Relaxed point defects in Cd2STe (R3m)

Each is one defect in a periodic cell, named by the atoms that it adds and removes. Nearby atoms may have rearranged, and its site needn't be the most stable one. Unless it was free, the lattice is the bulk crystal's, which may come from another functional.

One Cd vacancy (Cd31S16Te16), relaxed in r2SCAN+rVV10:
63
Lattice="8.7303 -5.0405 -7.1672 0 10.0809 -7.1672 8.7303 5.0405 7.1672" pbc="T T T"
S 8.73 5.04 -12.017
Te 8.73 -0.009 -8.326
Te 6.531 3.771 -8.334
Te 10.93 3.771 -8.334
Te 4.357 7.565 -8.326
Te 8.73 7.58 -8.334
Te 13.103 7.565 -8.326
Cd 8.73 2.532 -7.172
Cd 6.558 6.295 -7.172
Cd 10.903 6.295 -7.172
S 6.561 -1.284 -4.685
S 10.9 -1.284 -4.685
S 2.169 6.324 -4.685
S 15.292 6.324 -4.685
S 4.338 10.081 -4.685
S 13.123 10.081 -4.685
S 4.346 2.509 -4.644
S 8.73 2.511 -4.645
S 13.115 2.509 -4.644
S 6.54 6.305 -4.645
S 10.921 6.305 -4.645
S 8.73 10.104 -4.644
Cd 8.73 -2.654 -4.029
Cd 6.538 1.226 -3.994
Cd 10.923 1.226 -3.994
Cd 4.331 5.049 -3.994
Cd 8.73 5.04 -3.975
Cd 13.13 5.049 -3.994
Cd 6.524 8.846 -3.994
Cd 10.937 8.846 -3.994
Cd 2.067 8.888 -4.029
Cd 15.394 8.888 -4.029
Te 6.487 1.245 -1.15
Te 10.974 1.245 -1.15
Te 4.322 4.995 -1.15
Te 13.139 4.995 -1.15
Te 6.565 8.881 -1.15
Te 10.895 8.881 -1.15
Te 1.81 1.045 -1.065
Te 15.65 1.045 -1.065
Te 8.73 5.04 -1.147
Te 8.73 13.031 -1.065
Cd 4.208 0.044 -0.056
Cd 13.252 0.044 -0.056
Cd 2.143 3.623 -0.056
Cd 15.318 3.623 -0.056
Cd 6.664 11.455 -0.056
Cd 10.796 11.455 -0.056
Cd 8.73 0.026 -0.009
Cd 6.541 3.776 0.003
Cd 10.92 3.776 0.003
Cd 4.388 7.548 -0.009
Cd 13.073 7.548 -0.009
Cd 8.73 7.569 0.003
S 6.546 3.78 2.518
S 10.914 3.78 2.518
S 8.73 7.562 2.518
Cd 4.361 2.518 3.169
Cd 13.1 2.518 3.169
Cd 8.73 10.086 3.169
Cd 8.73 2.524 3.316
Cd 6.551 6.299 3.316
Cd 10.909 6.299 3.316
